Relaxed structures from a DFT study of Cu on Mo's site at the 1/2⟨111⟩ screw dislocation in Mo (Im-3m)

They can include metastable forms and reference structures, such as a clean host or a free molecule. Learned potentials proposed many of the starting structures, and made any amorphous part.

The defect in the dipole's cell (CuMo692), relaxed in PBEsol with the first 510 atoms held:
693
Lattice="26.8772 -24.396 1.3538 26.8772 24.396 -1.3538 0 0 8.1315" pbc="T T T"
Mo 27.551 21.079 -1.038
Mo 14.741 12.197 -0.55
Mo 18.612 9.994 -0.378
Mo 18.611 14.401 -0.379
Mo 18.619 5.584 -0.28
Mo 22.465 7.778 -0.258
Mo 26.304 9.98 -0.275
Mo 22.466 12.197 -0.3
Mo 26.304 14.414 -0.275
Mo 22.464 16.616 -0.258
Mo 30.125 16.645 -0.294
Mo 30.104 3.303 -0.164
Mo 26.291 5.543 -0.197
Mo 26.291 18.851 -0.195
Mo 30.104 21.093 -0.162
Mo 18.591 1.157 -0.052
Mo 9.552 3.385 -0.087
Mo 22.445 3.35 -0.132
Mo 26.25 1.105 -0.048
Mo 26.25 23.29 -0.046
Mo 9.573 7.785 0.066
Mo 33.864 -3.379 0.217
Mo 18.54 -3.298 0.217
Mo 37.721 -1.165 0.218
Mo 14.756 -1.093 0.219
Mo 46.767 -3.369 0.291
Mo 13.46 5.582 0.335
Mo 13.452 9.99 0.295
Mo 42.921 -1.168 0.367
Mo 4.481 -1.073 0.375
Mo 50.574 -1.123 0.409
Mo 46.715 1.072 0.525
Mo 8.275 1.167 0.533
Mo 17.328 7.789 0.514
Mo 17.321 12.197 0.467
Mo 37.745 -9.991 0.606
Mo 37.737 -5.582 0.565
Mo 4.43 3.369 0.609
Mo 21.183 9.991 0.593
Mo 25.027 12.197 0.622
Mo 21.183 14.403 0.593
Mo 28.854 14.42 0.602
Mo 13.476 1.164 0.683
Mo 17.332 3.379 0.684
Mo 28.844 5.531 0.683
Mo 21.181 5.573 0.682
Mo 25.023 7.767 0.661
Mo 25.022 16.627 0.661
Mo 21.18 18.821 0.681
Mo 28.843 18.864 0.685
Mo 41.624 -7.786 0.834
Mo 10.882 -3.336 0.824
Mo 28.804 1.088 0.845
Mo 24.998 3.333 0.777
Mo 8.274 5.585 0.841
Mo 24.997 21.062 0.779
Mo 24.946 -1.106 0.948
Mo 21.143 1.14 0.86
Mo 28.752 -3.35 1.032
Mo 41.644 -3.385 0.987
Mo 32.605 -1.158 0.952
Mo 17.288 -1.068 1.019
Mo 24.905 -18.852 1.096
Mo 45.495 -5.585 1.072
Mo 24.905 -5.544 1.097
Mo 21.092 -3.304 1.065
Mo 12.16 3.405 1.129
Mo 12.16 7.783 1.13
Mo 32.578 -18.811 1.182
Mo 28.732 -16.617 1.158
Mo 24.893 -14.415 1.175
Mo 28.731 -12.198 1.2
Mo 24.893 -9.98 1.175
Mo 21.071 -7.75 1.196
Mo 28.732 -7.779 1.159
Mo 32.578 -5.584 1.18
Mo 49.321 -3.351 1.222
Mo 7.031 -1.067 1.238
Mo 32.585 -14.402 1.279
Mo 32.585 -9.994 1.279
Mo 36.428 -3.385 1.264
Mo 45.468 -1.158 1.301
Mo 16.033 9.992 1.327
Mo 16.033 14.403 1.326
Mo 36.455 -12.198 1.45
Mo 36.449 -7.785 1.418
Mo 13.438 -3.337 1.432
Mo 3.176 1.141 1.397
Mo 49.269 1.088 1.41
Mo 16.046 5.584 1.418
Mo 19.9 7.787 1.502
Mo 23.747 9.985 1.53
Mo 19.897 12.197 1.456
Mo 27.58 12.197 1.513
Mo 23.747 14.409 1.53
Mo 19.899 16.607 1.502
Mo 31.394 18.871 1.538
Mo 40.328 -9.991 1.648
Mo 10.846 1.166 1.581
Mo 6.988 3.379 1.576
Mo 19.891 3.368 1.649
Mo 23.737 5.558 1.61
Mo 27.576 7.757 1.552
Mo 27.576 16.637 1.553
Mo 23.736 18.836 1.611
Mo 40.336 -5.583 1.687
Mo 31.358 1.073 1.729
Mo 16.045 1.166 1.726
Mo 27.551 3.316 1.671
Mo 27.551 21.079 1.672
Mo 27.5 -23.273 1.845
Mo 27.5 -1.123 1.845
Mo 23.697 1.122 1.766
Mo 23.645 -21.079 1.938
Mo 44.204 -7.79 1.866
Mo 23.645 -3.317 1.94
Mo 35.151 -1.167 1.885
Mo 19.838 -1.074 1.882
Mo 10.861 5.582 1.923
Mo 27.46 -18.837 2
Mo 27.46 -5.559 2.001
Mo 31.305 -3.369 1.962
Mo 44.208 -3.379 2.035
Mo 5.78 -3.297 2.04
Mo 40.35 -1.167 2.029
Mo 9.564 -1.092 2.039
Mo 23.621 -16.638 2.058
Mo 31.297 -16.608 2.109
Mo 27.449 -14.409 2.081
Mo 23.616 -12.198 2.098
Mo 27.449 -9.986 2.081
Mo 23.62 -7.758 2.059
Mo 31.297 -7.788 2.109
Mo 19.802 -5.525 2.075
Mo 15.989 -3.308 2.129
Mo 31.3 -12.198 2.155
Mo 35.15 -5.585 2.193
Mo 1.927 -1.089 2.201
Mo 48.02 -1.142 2.214
Mo 14.747 7.785 2.193
Mo 14.741 12.197 2.161
Mo 35.164 -14.403 2.285
Mo 35.163 -9.993 2.284
Mo 51.823 1.105 2.303
Mo 5.729 1.157 2.31
Mo 14.768 3.384 2.347
Mo 18.612 9.994 2.332
Mo 18.611 14.401 2.332
Mo 47.969 3.303 2.419
Mo 18.619 5.584 2.431
Mo 26.304 9.98 2.436
Mo 22.466 12.197 2.411
Mo 26.304 14.414 2.436
Mo 30.125 16.645 2.417
Mo 39.037 -12.198 2.483
Mo 39.036 -7.784 2.481
Mo 39.037 -3.406 2.482
Mo 12.159 -1.109 2.486
Mo 30.104 3.303 2.546
Mo 26.291 5.543 2.514
Mo 22.465 7.778 2.452
Mo 22.464 16.616 2.452
Mo 26.291 18.851 2.515
Mo 30.104 21.093 2.549
Mo 9.552 3.385 2.624
Mo 22.445 3.35 2.579
Mo 26.25 1.105 2.663
Mo 18.591 1.157 2.659
Mo 26.25 23.29 2.665
Mo 26.199 -21.062 2.832
Mo 42.922 -5.586 2.769
Mo 8.331 -3.307 2.838
Mo 26.198 -3.333 2.834
Mo 22.392 -1.089 2.766
Mo 30.053 -1.141 2.751
Mo 9.573 7.785 2.777
Mo 22.353 -18.865 2.926
Mo 30.016 -18.822 2.929
Mo 26.174 -16.628 2.949
Mo 26.174 -7.768 2.95
Mo 30.016 -5.574 2.929
Mo 22.352 -5.531 2.928
Mo 33.864 -3.379 2.928
Mo 18.54 -3.298 2.928
Mo 37.721 -1.165 2.929
Mo 14.756 -1.093 2.93
Mo 30.013 -14.404 3.018
Mo 26.17 -12.198 2.989
Mo 22.342 -9.975 3.01
Mo 30.013 -9.992 3.018
Mo 46.767 -3.369 3.001
Mo 13.46 5.582 3.046
Mo 13.452 9.99 3.005
Mo 33.869 -16.606 3.099
Mo 33.875 -12.198 3.144
Mo 33.869 -7.79 3.097
Mo 42.921 -1.168 3.078
Mo 4.481 -1.073 3.086
Mo 50.574 -1.123 3.12
Mo 46.715 1.072 3.236
Mo 8.275 1.167 3.243
Mo 17.328 7.789 3.224
Mo 17.321 12.197 3.178
Mo 37.745 -14.406 3.317
Mo 37.745 -9.991 3.316
Mo 37.737 -5.582 3.276
Mo 4.43 3.369 3.32
Mo 21.183 9.991 3.303
Mo 25.027 12.197 3.332
Mo 21.183 14.403 3.303
Mo 28.854 14.42 3.313
Mo 13.476 1.164 3.394
Mo 17.332 3.379 3.394
Mo 28.844 5.531 3.393
Mo 21.181 5.573 3.393
Mo 25.023 7.767 3.371
Mo 25.022 16.627 3.372
Mo 21.18 18.821 3.392
Mo 28.844 18.864 3.396
Mo 41.624 -7.786 3.545
Mo 10.882 -3.336 3.535
Mo 24.998 3.333 3.488
Mo 24.997 21.062 3.489
Mo 21.143 1.14 3.571
Mo 28.804 1.088 3.556
Mo 8.274 5.585 3.552
Mo 28.753 -21.045 3.743
Mo 28.752 -3.35 3.743
Mo 41.644 -3.385 3.697
Mo 32.605 -1.158 3.663
Mo 17.288 -1.068 3.73
Mo 24.946 -1.106 3.658
Mo 24.905 -18.852 3.806
Mo 45.495 -5.585 3.782
Mo 24.905 -5.544 3.808
Mo 21.092 -3.304 3.775
Mo 12.16 3.405 3.839
Mo 12.16 7.783 3.84
Mo 32.578 -18.811 3.893
Mo 28.732 -16.617 3.869
Mo 24.893 -14.415 3.885
Mo 28.731 -12.198 3.911
Mo 24.893 -9.98 3.886
Mo 21.071 -7.75 3.906
Mo 28.732 -7.779 3.869
Mo 32.578 -5.584 3.891
Mo 49.321 -3.351 3.932
Mo 7.031 -1.067 3.949
Mo 32.585 -14.402 3.989
Mo 32.585 -9.994 3.989
Mo 36.429 -3.385 3.975
Mo 45.468 -1.158 4.011
Mo 16.033 9.992 4.037
Mo 16.033 14.403 4.036
Mo 36.449 -7.785 4.129
Mo 13.438 -3.337 4.143
Mo 3.176 1.141 4.108
Mo 49.269 1.088 4.12
Mo 16.046 5.584 4.129
Mo 36.455 -12.198 4.161
Mo 19.9 7.787 4.213
Mo 23.747 9.985 4.24
Mo 19.897 12.197 4.166
Mo 27.58 12.197 4.223
Mo 23.747 14.409 4.24
Mo 19.899 16.607 4.212
Mo 31.394 18.871 4.248
Mo 10.846 1.166 4.292
Mo 6.988 3.379 4.286
Mo 23.737 5.558 4.321
Mo 27.576 7.757 4.262
Mo 27.576 16.637 4.264
Mo 23.736 18.836 4.321
Mo 40.328 -9.991 4.359
Mo 40.336 -5.583 4.398
Mo 31.358 1.073 4.439
Mo 16.045 1.166 4.437
Mo 27.551 3.316 4.381
Mo 19.891 3.368 4.359
Mo 27.551 21.079 4.383
Mo 23.697 1.122 4.476
Mo 27.5 -23.273 4.556
Mo 23.645 -21.079 4.649
Mo 44.204 -7.79 4.576
Mo 35.151 -1.167 4.596
Mo 19.838 -1.074 4.593
Mo 27.5 -1.123 4.556
Mo 10.861 5.582 4.634
Mo 27.46 -18.837 4.71
Mo 27.46 -5.559 4.711
Mo 31.305 -3.369 4.673
Mo 44.209 -3.379 4.746
Mo 23.645 -3.317 4.651
Mo 40.351 -1.167 4.739
Mo 9.564 -1.092 4.749
Mo 23.621 -16.638 4.768
Mo 31.297 -16.608 4.82
Mo 27.449 -14.409 4.792
Mo 23.616 -12.198 4.809
Mo 27.449 -9.986 4.792
Mo 23.62 -7.758 4.77
Mo 31.297 -7.788 4.819
Mo 19.802 -5.525 4.785
Mo 5.78 -3.298 4.751
Mo 15.989 -3.308 4.839
Mo 31.3 -12.198 4.865
Mo 35.15 -5.585 4.903
Mo 1.927 -1.089 4.911
Mo 48.02 -1.142 4.924
Mo 14.747 7.785 4.903
Mo 14.741 12.197 4.871
Mo 35.164 -14.403 4.996
Mo 35.163 -9.993 4.995
Mo 51.823 1.105 5.013
Mo 5.729 1.157 5.021
Mo 18.612 9.994 5.043
Mo 18.611 14.401 5.042
Mo 47.969 3.303 5.129
Mo 14.768 3.384 5.058
Mo 18.619 5.584 5.141
Mo 26.304 9.98 5.146
Mo 22.466 12.197 5.121
Mo 26.304 14.414 5.146
Mo 30.125 16.645 5.127
Mo 39.037 -12.198 5.193
Mo 39.036 -7.784 5.192
Mo 39.037 -3.406 5.193
Mo 12.159 -1.109 5.196
Mo 26.291 5.543 5.224
Mo 22.465 7.778 5.163
Mo 22.464 16.616 5.163
Mo 26.291 18.851 5.226
Mo 30.104 3.303 5.257
Mo 9.552 3.385 5.334
Mo 22.445 3.35 5.289
Mo 30.104 21.093 5.259
Mo 26.25 1.105 5.373
Mo 18.591 1.157 5.369
Mo 26.25 23.29 5.375
Mo 26.199 -21.062 5.543
Mo 42.922 -5.586 5.48
Mo 8.331 -3.307 5.549
Mo 26.198 -3.333 5.544
Mo 22.392 -1.089 5.476
Mo 30.053 -1.141 5.462
Mo 9.573 7.785 5.487
Mo 22.353 -18.865 5.636
Mo 30.016 -18.822 5.64
Mo 30.016 -5.574 5.639
Mo 22.352 -5.531 5.639
Mo 33.864 -3.379 5.638
Mo 18.54 -3.298 5.638
Mo 37.721 -1.164 5.639
Mo 14.756 -1.093 5.64
Mo 26.174 -16.628 5.66
Mo 30.013 -14.404 5.729
Mo 26.17 -12.198 5.7
Mo 22.342 -9.975 5.72
Mo 30.013 -9.992 5.729
Mo 26.174 -7.768 5.661
Mo 46.767 -3.369 5.712
Mo 13.452 9.99 5.716
Mo 33.869 -16.606 5.809
Mo 33.869 -7.79 5.808
Mo 42.921 -1.168 5.788
Mo 4.481 -1.073 5.796
Mo 50.574 -1.123 5.83
Mo 13.46 5.582 5.756
Mo 33.875 -12.198 5.854
Mo 46.715 1.072 5.946
Mo 17.328 7.789 5.935
Mo 17.321 12.197 5.888
Mo 37.745 -14.406 6.027
Mo 37.745 -9.991 6.027
Mo 37.737 -5.582 5.986
Mo 8.275 1.167 5.954
Mo 4.43 3.369 6.03
Mo 21.183 9.991 6.014
Mo 25.027 12.197 6.043
Mo 21.183 14.403 6.014
Mo 28.854 14.42 6.024
Mo 13.476 1.164 6.105
Mo 17.332 3.379 6.105
Mo 28.844 5.531 6.104
Mo 21.181 5.573 6.103
Mo 25.023 7.767 6.082
Mo 25.022 16.627 6.083
Mo 21.18 18.821 6.103
Mo 28.844 18.864 6.107
Mo 10.882 -3.336 6.245
Mo 24.998 3.333 6.198
Mo 24.997 21.062 6.2
Mo 41.624 -7.786 6.255
Mo 21.143 1.14 6.281
Mo 28.804 1.088 6.266
Mo 8.274 5.585 6.262
Mo 41.644 -3.385 6.408
Mo 32.605 -1.158 6.374
Mo 17.288 -1.068 6.44
Mo 24.946 -1.106 6.369
Mo 28.753 -21.045 6.454
Mo 24.905 -18.852 6.517
Mo 45.495 -5.585 6.493
Mo 24.905 -5.544 6.518
Mo 28.752 -3.35 6.453
Mo 21.092 -3.304 6.486
Mo 32.578 -18.811 6.603
Mo 28.732 -16.617 6.579
Mo 24.893 -14.415 6.596
Mo 28.731 -12.198 6.621
Mo 24.893 -9.98 6.596
Mo 21.071 -7.75 6.617
Mo 28.732 -7.779 6.58
Mo 32.578 -5.584 6.601
Mo 49.321 -3.351 6.643
Mo 12.16 3.405 6.55
Mo 12.16 7.783 6.551
Mo 32.585 -14.402 6.7
Mo 32.585 -9.994 6.7
Mo 36.428 -3.385 6.685
Mo 45.468 -1.158 6.722
Mo 7.031 -1.067 6.659
Mo 16.033 9.992 6.748
Mo 16.033 14.403 6.747
Mo 36.449 -7.785 6.839
Mo 3.176 1.141 6.819
Mo 49.269 1.088 6.83
Mo 16.046 5.584 6.839
Mo 36.455 -12.198 6.871
Mo 13.438 -3.337 6.854
Mo 19.9 7.787 6.924
Mo 19.897 12.197 6.877
Mo 27.58 12.197 6.934
Mo 19.899 16.607 6.923
Mo 10.846 1.166 7.003
Mo 6.988 3.379 6.997
Mo 23.737 5.558 7.032
Mo 27.576 7.757 6.973
Mo 23.747 9.985 6.951
Mo 23.747 14.409 6.951
Mo 27.576 16.637 6.974
Mo 23.736 18.836 7.032
Mo 31.394 18.871 6.959
Mo 40.328 -9.991 7.069
Mo 40.336 -5.583 7.108
Mo 31.358 1.073 7.149
Mo 16.045 1.166 7.148
Mo 27.551 3.316 7.092
Mo 19.891 3.368 7.07
Mo 23.697 1.122 7.187
Mo 27.5 -23.273 7.266
Mo 44.204 -7.79 7.287
Mo 35.152 -1.167 7.306
Mo 19.838 -1.074 7.304
Mo 27.5 -1.123 7.266
Mo 10.861 5.582 7.345
Mo 23.645 -21.079 7.359
Mo 27.46 -18.837 7.421
Mo 27.46 -5.559 7.421
Mo 31.305 -3.369 7.383
Mo 23.645 -3.317 7.361
Mo 40.351 -1.167 7.449
Mo 23.621 -16.638 7.479
Mo 31.297 -16.608 7.53
Mo 27.449 -14.409 7.502
Mo 23.616 -12.198 7.519
Mo 27.449 -9.986 7.502
Mo 23.62 -7.758 7.48
Mo 31.297 -7.788 7.529
Mo 19.802 -5.525 7.496
Mo 44.209 -3.379 7.457
Mo 5.78 -3.297 7.462
Mo 15.989 -3.308 7.55
Mo 9.564 -1.092 7.46
Mo 31.3 -12.198 7.575
Mo 35.15 -5.585 7.614
Mo 1.927 -1.089 7.622
Mo 48.02 -1.142 7.634
Mo 14.747 7.785 7.614
Mo 35.164 -14.403 7.705
Mo 35.163 -9.993 7.705
Mo 51.823 1.105 7.724
Mo 5.729 1.157 7.732
Mo 47.969 3.303 7.84
Mo 14.768 3.384 7.769
Mo 39.037 -12.198 7.903
Mo 39.036 -7.784 7.902
Mo 39.037 -3.406 7.904
Mo 12.159 -1.109 7.907
Mo 42.922 -5.586 8.191
Mo 22.392 -1.089 8.187
Mo 30.053 -1.141 8.172
Mo 26.199 -21.062 8.253
Mo 22.353 -18.865 8.346
Mo 30.016 -5.574 8.349
Mo 22.352 -5.531 8.349
Mo 8.33 -3.307 8.26
Mo 26.198 -3.333 8.254
Mo 30.016 -18.822 8.35
Mo 26.174 -16.628 8.37
Mo 30.013 -14.404 8.439
Mo 26.17 -12.198 8.41
Mo 22.342 -9.975 8.43
Mo 30.013 -9.992 8.439
Mo 26.174 -7.768 8.371
Mo 33.869 -16.606 8.519
Mo 33.869 -7.79 8.518
Mo 33.875 -12.198 8.564
Mo 37.745 -14.406 8.737
Mo 28.753 -21.045 9.164
Mo 37.743 12.198 -0.604
Mo 33.94 9.976 -0.435
Mo 33.947 14.416 -0.442
Mo 30.126 7.75 -0.294
Mo 30.129 12.197 -0.336
Mo 44.126 5.529 -0.099
Mo 40.313 3.344 0.075
Mo 40.28 7.825 0.113
Mo 40.282 12.145 0.128
Mo 36.502 9.982 0.348
Mo 36.489 5.546 0.413
Mo 36.489 14.412 0.353
Mo 14.706 -5.547 0.491
Mo 32.672 7.751 0.542
Mo 32.672 12.196 0.5
Mo 32.673 16.645 0.54
Mo 28.855 9.975 0.603
Mo 10.888 -7.778 0.749
Mo 36.441 1.093 0.683
Mo 32.658 3.298 0.685
Mo 46.678 5.526 0.718
Mo 42.863 3.311 0.771
Mo 42.851 7.76 0.913
Mo 7.066 -5.528 0.997
Mo 39.036 1.112 1.125
Mo 39.035 5.566 1.127
Mo 39.021 9.986 1.142
Mo 21.072 -16.646 1.193
Mo 21.069 -12.198 1.236
Mo 17.256 -14.42 1.338
Mo 17.249 -9.979 1.342
Mo 17.252 -5.53 1.258
Mo 35.213 7.761 1.346
Mo 35.212 12.195 1.313
Mo 35.219 16.635 1.34
Mo 13.431 -7.778 1.505
Mo 35.21 3.311 1.487
Mo 31.397 5.525 1.538
Mo 31.399 9.973 1.451
Mo 31.403 14.421 1.451
Mo 41.63 1.093 1.57
Mo 45.416 3.298 1.568
Mo 9.613 -5.545 1.764
Mo 41.572 5.564 1.836
Mo 41.583 9.981 1.892
Mo 37.761 7.775 2.114
Mo 37.761 12.193 2.1
Mo 19.798 -14.423 2.16
Mo 19.794 -9.975 2.161
Mo 37.759 3.344 2.178
Mo 15.976 -12.2 2.301
Mo 15.977 -7.763 2.274
Mo 33.954 9.977 2.271
Mo 33.949 14.418 2.268
Mo 44.164 1.068 2.372
Mo 33.948 5.529 2.354
Mo 30.125 7.749 2.416
Mo 30.127 12.199 2.374
Mo 12.159 -9.996 2.482
Mo 12.16 -5.559 2.483
Mo 33.91 1.069 2.592
Mo 44.126 5.529 2.612
Mo 40.315 3.343 2.786
Mo 40.313 7.775 2.851
Mo 40.313 12.193 2.866
Mo 22.341 -14.42 3.007
Mo 18.524 -16.645 3.066
Mo 18.523 -12.2 3.11
Mo 18.525 -7.751 3.071
Mo 36.501 5.564 3.13
Mo 36.491 9.982 3.074
Mo 36.5 14.395 3.07
Mo 14.705 -5.545 3.2
Mo 32.673 12.195 3.211
Mo 14.697 -10.002 3.251
Mo 32.673 7.751 3.253
Mo 28.856 9.975 3.313
Mo 32.672 16.645 3.251
Mo 36.443 1.093 3.394
Mo 32.657 3.298 3.396
Mo 46.678 5.525 3.427
Mo 10.886 -7.777 3.459
Mo 42.863 3.311 3.478
Mo 42.86 7.76 3.62
Mo 7.068 -5.53 3.707
Mo 39.04 1.112 3.832
Mo 39.037 5.566 3.839
Mo 39.053 9.986 3.823
Mo 21.072 -16.647 3.904
Mo 21.069 -12.197 3.947
Mo 17.243 -14.42 4.049
Mo 17.252 -5.53 3.969
Mo 35.22 12.196 4.02
Mo 35.22 16.634 4.048
Mo 17.248 -9.979 4.053
Mo 35.222 7.761 4.054
Mo 13.433 -7.777 4.216
Mo 35.21 3.311 4.194
Mo 31.396 5.525 4.248
Mo 31.399 9.973 4.16
Mo 31.403 14.421 4.161
Mo 41.632 1.092 4.281
Mo 45.415 3.298 4.279
Mo 9.615 -5.545 4.475
Mo 41.584 5.546 4.552
Mo 41.572 9.981 4.618
Mo 37.791 12.144 4.839
Mo 19.797 -14.423 4.87
Mo 19.794 -9.974 4.871
Mo 37.761 3.345 4.889
Mo 37.794 7.826 4.852
Mo 15.984 -12.201 5.008
Mo 15.978 -7.761 4.982
Mo 33.941 9.976 4.982
Mo 33.948 14.417 4.979
Mo 44.165 1.067 5.082
Mo 33.948 5.529 5.064
Mo 30.124 7.75 5.127
Mo 30.127 12.198 5.085
Mo 12.16 -9.996 5.193
Mo 12.161 -5.559 5.193
Mo 33.91 1.068 5.303
Mo 44.128 5.53 5.322
Mo 40.314 3.344 5.496
Mo 40.332 7.77 5.555
Mo 22.342 -14.42 5.718
Mo 18.525 -16.645 5.778
Mo 18.524 -12.199 5.821
Mo 18.523 -7.751 5.782
Mo 36.493 5.552 5.831
Mo 36.467 9.983 5.783
Mo 36.492 14.406 5.771
Mo 14.707 -5.546 5.912
Mo 32.676 12.196 5.919
Mo 14.708 -9.984 5.968
Mo 32.675 7.751 5.961
Mo 28.853 9.975 6.024
Mo 32.673 16.645 5.961
Mo 36.442 1.094 6.104
Mo 32.658 3.298 6.106
Mo 46.679 5.525 6.138
Mo 10.888 -7.778 6.171
Mo 42.863 3.311 6.191
Mo 42.858 7.76 6.334
Mo 7.068 -5.53 6.418
Mo 39.038 1.113 6.544
Mo 39.036 5.568 6.549
Cu 39.036 9.98 6.547
Mo 21.071 -16.646 6.614
Mo 21.068 -12.198 6.657
Mo 17.253 -5.528 6.679
Mo 35.214 12.196 6.731
Mo 17.257 -14.42 6.755
Mo 17.249 -9.981 6.763
Mo 35.215 7.76 6.764
Mo 35.22 16.634 6.759
Mo 13.453 -12.198 6.925
Mo 13.431 -7.779 6.926
Mo 35.21 3.311 6.905
Mo 31.4 9.973 6.87
Mo 31.402 14.421 6.871
Mo 41.631 1.093 6.991
Mo 45.416 3.298 6.99
Mo 31.396 5.525 6.959
Mo 9.614 -5.546 7.185
Mo 41.581 5.552 7.266
Mo 41.607 9.983 7.316
Mo 37.743 7.771 7.542
Mo 19.796 -14.423 7.582
Mo 19.795 -9.974 7.582
Mo 37.76 3.345 7.599
Mo 15.982 -12.2 7.721
Mo 15.977 -7.763 7.694
Mo 44.163 1.068 7.792
Mo 33.946 5.53 7.775
Mo 12.159 -9.998 7.903
Mo 12.16 -5.559 7.904
Mo 33.909 1.067 8.014
Mo 22.344 -14.42 8.428
Mo 18.522 -16.645 8.49
Mo 18.521 -12.2 8.533
Mo 18.523 -7.751 8.493
Mo 14.704 -9.99 8.681
